Relaxed structures: In0.25Al0.75N/Al0.0625Ga0.9375N on In0.125Ga0.875N(0001)

Each layer is strained to the substrate's lattice, and an alloy is one quasirandom cell.

Bulk In0.25Al0.75N, strained in its (0001) plane (12 Al, 4 In and 16 N atoms), relaxed in r2SCAN+rVV10:
32
Lattice="6.454 0 0 -3.227 5.5893 0 0 0 10.32" pbc="T T T"
N 1.745 0.857 0.578
N 4.708 0.874 0.634
N -0.017 3.875 0.602
N 3.232 3.717 0.699
In 0.014 1.859 1.232
Al -1.616 4.682 1.229
Al 1.606 4.675 1.223
Al 3.217 1.841 1.269
N 1.722 4.731 3.138
N -1.722 4.75 3.112
N 3.215 1.853 3.225
N 0.016 1.731 3.331
Al 3.246 3.757 3.733
Al 4.858 0.926 3.806
Al 1.595 0.903 3.855
In -0.02 3.753 3.881
N 3.386 3.814 5.62
N 4.976 0.999 5.686
N 1.498 0.844 5.79
N -0.121 3.65 6.021
In 3.235 1.881 6.421
Al -0.006 1.827 6.474
Al -1.638 4.656 6.473
In 1.671 4.661 6.487
N -0.012 1.837 8.444
N -1.653 4.652 8.409
N 3.225 1.876 8.567
N 1.626 4.652 8.619
Al 1.62 0.91 9.024
Al -0.027 3.737 9.016
Al 4.818 0.926 9.085
Al 3.233 3.722 9.117

Bulk Al0.0625Ga0.9375N, strained in its (0001) plane (Al0.0625Ga0.9375N), relaxed in r2SCAN+rVV10:
{"group": "P3m1", "cell": {"a": 6.454, "c": 10.263}, "sites": [["Al", "1a", 0, 0, 0.1234], ["Ga", "1a", 0, 0, 0.6237], ["Ga", "1c", "2/3", "1/3", 0.3736], ["Ga", "1c", "2/3", "1/3", 0.8736], ["Ga", "3d", 0.0002, 0.5001, 0.1235], ["Ga", "3d", 0.0003, 0.5002, 0.6236], ["Ga", "3d", 0.1661, 0.3321, 0.3727], ["Ga", "3d", 0.1664, 0.3329, 0.8746], ["N", "1a", 0, 0, 0.3086], ["N", "1a", 0, 0, 0.8139], ["N", "1c", "2/3", "1/3", 0.0638], ["N", "1c", "2/3", "1/3", 0.5642], ["N", "3d", 0, 0.5, 0.3139], ["N", "3d", 0.0006, 0.5003, 0.8144], ["N", "3d", 0.163, 0.3259, 0.0657], ["N", "3d", 0.1664, 0.3329, 0.5634]]}

A superlattice of the two layers (20 Al, 22 Ga, 6 In and 48 N atoms), relaxed in r2SCAN:
96
Lattice="6.454 0 0 -3.227 5.5893 0 0 0 30.8743" pbc="T T T"
N 1.766 0.876 0.608
N 4.713 0.875 0.63
N 3.236 3.728 0.706
N 0.013 3.892 0.655
In 0.019 1.861 1.234
Al -1.605 4.694 1.233
Al 3.233 1.856 1.282
Al 1.627 4.688 1.253
N -1.715 4.76 3.119
N 3.23 1.865 3.236
N 1.738 4.746 3.159
N 0.024 1.741 3.339
Al 4.871 0.939 3.826
Al 3.258 3.768 3.754
Al 1.604 0.913 3.863
In -0.01 3.763 3.887
N 3.39 3.82 5.638
N 4.98 1.006 5.703
N 1.503 0.851 5.799
N -0.117 3.657 6.028
In 3.238 1.887 6.44
Al -0.001 1.835 6.486
Al -1.633 4.663 6.488
In 1.672 4.667 6.503
N -1.653 4.655 8.424
N -0.013 1.841 8.458
N 3.221 1.877 8.584
N 1.622 4.652 8.636
Al 1.615 0.911 9.046
Al -0.031 3.738 9.039
Al 4.816 0.929 9.097
Al 3.231 3.725 9.13
N 1.734 0.854 10.923
N -0.027 3.871 10.948
N 4.701 0.873 10.959
N 3.227 3.717 11.027
Al 1.605 4.676 11.55
In -0.001 1.85 11.586
Al 3.214 1.843 11.594
Al -1.631 4.677 11.578
N 3.212 1.854 13.54
N -1.749 4.742 13.471
N 1.725 4.737 13.455
N -0.009 1.717 13.693
Al 3.214 3.74 14.093
Al 1.605 0.915 14.175
Al 4.826 0.913 14.163
In -0.009 3.762 14.177
N 3.217 3.719 16.019
N 1.581 0.93 16.085
N 4.854 0.93 16.078
N -0.009 3.678 16.294
Al -0.01 1.826 16.717
Ga 3.218 1.857 16.693
Ga -1.645 4.653 16.743
Ga 1.627 4.654 16.743
N -0.008 1.831 18.625
N 3.22 1.855 18.662
N -1.635 4.649 18.694
N 1.62 4.65 18.693
Ga 1.603 0.925 19.286
Ga 4.837 0.925 19.287
Ga -0.007 3.702 19.257
Ga 3.22 3.711 19.308
N 1.611 0.927 21.247
N 4.837 0.927 21.247
N -0.003 3.715 21.23
N 3.224 3.715 21.264
Ga -0.002 1.858 21.859
Ga 3.224 1.852 21.869
Ga -1.61 4.651 21.859
Ga 1.605 4.651 21.859
N 0.001 1.861 23.817
N 3.228 1.855 23.832
N -1.607 4.657 23.824
N 1.609 4.657 23.824
Ga 1.609 0.931 24.444
Ga 4.848 0.931 24.443
Ga 0.001 3.72 24.444
Ga 3.228 3.726 24.425
N 1.578 0.956 26.414
N 4.886 0.955 26.412
N 0.005 3.685 26.413
N 3.231 3.732 26.377
Al 0.004 1.868 27.018
Ga 3.234 1.871 26.985
Ga -1.612 4.658 26.997
Ga 1.621 4.659 26.998
N 0.006 1.874 28.94
N 3.237 1.883 28.933
N -1.615 4.657 28.952
N 1.629 4.66 28.953
Ga 1.644 0.934 29.542
Ga 4.826 0.933 29.555
Ga 3.233 3.727 29.593
Ga 0.008 3.756 29.568

A superlattice of the two layers (18 Al, 23 Ga, 7 In and 48 N atoms), relaxed in r2SCAN:
96
Lattice="6.454 0 0 -3.227 5.5893 0 0 0 30.8743" pbc="T T T"
N 0.023 1.73 0.608
N -1.717 4.75 0.602
N 3.228 1.864 0.723
N 1.74 4.735 0.651
Al 4.887 0.946 1.226
Al 3.26 3.763 1.214
Al 1.588 0.92 1.266
In -0.011 3.722 1.287
N 5.008 1.032 3.095
N 3.395 3.825 3.077
N 1.492 0.868 3.196
N -0.109 3.664 3.428
In 3.245 1.883 3.827
Al 0.009 1.852 3.907
Al -1.625 4.675 3.887
In 1.674 4.689 3.89
N -1.639 4.669 5.813
N -0.002 1.853 5.858
N 3.235 1.885 5.967
N 1.635 4.667 6.018
Al 1.632 0.923 6.429
Al -0.016 3.754 6.42
Al 4.825 0.938 6.488
Al 3.242 3.735 6.508
N 1.752 0.864 8.294
N 4.712 0.882 8.348
N -0.011 3.885 8.317
N 3.238 3.725 8.403
In 0.02 1.866 8.939
Al -1.614 4.688 8.937
Al 1.614 4.682 8.93
Al 3.222 1.851 8.977
N 1.726 4.733 10.835
N -1.727 4.751 10.812
N 3.214 1.857 10.921
N 0.015 1.732 11.031
Al 3.244 3.757 11.438
Al 1.597 0.905 11.547
Al 4.855 0.927 11.499
In -0.018 3.758 11.565
N 3.373 3.805 13.323
N 4.962 0.991 13.37
N 1.497 0.838 13.467
N -0.128 3.647 13.691
Al -0.011 1.821 14.125
In 3.227 1.87 14.123
Al -1.641 4.652 14.147
In 1.654 4.658 14.178
N -0.018 1.823 16.063
N -1.653 4.645 16.075
N 3.215 1.851 16.265
N 1.607 4.642 16.3
Ga -0.042 3.691 16.736
Ga 1.58 0.905 16.768
Ga 4.844 0.928 16.821
Ga 3.232 3.718 16.833
N 1.594 0.912 18.728
N -0.026 3.704 18.711
N 4.837 0.925 18.764
N 3.226 3.715 18.774
Ga 3.213 1.844 19.348
Ga 1.593 4.641 19.336
Ga -0.007 1.854 19.355
Ga -1.617 4.645 19.36
N 3.217 1.849 21.306
N -0.004 1.856 21.302
N 1.599 4.648 21.298
N -1.615 4.651 21.312
Ga 1.603 0.924 21.921
Ga 4.837 0.922 21.911
Ga -0.006 3.715 21.921
Ga 3.217 3.718 21.899
N 3.224 3.724 23.849
N 1.574 0.948 23.877
N 4.876 0.947 23.869
N -0.002 3.68 23.877
Ga 3.227 1.859 24.447
Al -0.003 1.86 24.46
Ga -1.614 4.653 24.459
Ga 1.611 4.655 24.459
N 0 1.866 26.357
N 3.232 1.865 26.394
N -1.61 4.656 26.412
N 1.616 4.659 26.411
Ga 1.617 0.941 26.99
Ga 4.843 0.939 27.003
Ga 0.005 3.721 27.013
Ga 3.229 3.721 27.011
N 1.631 0.946 28.934
N 4.839 0.942 28.956
N 0.011 3.73 28.981
N 3.232 3.719 28.963
Ga -1.618 4.681 29.545
Ga 0.015 1.849 29.553
Ga 3.228 1.863 29.603
Ga 1.635 4.673 29.572
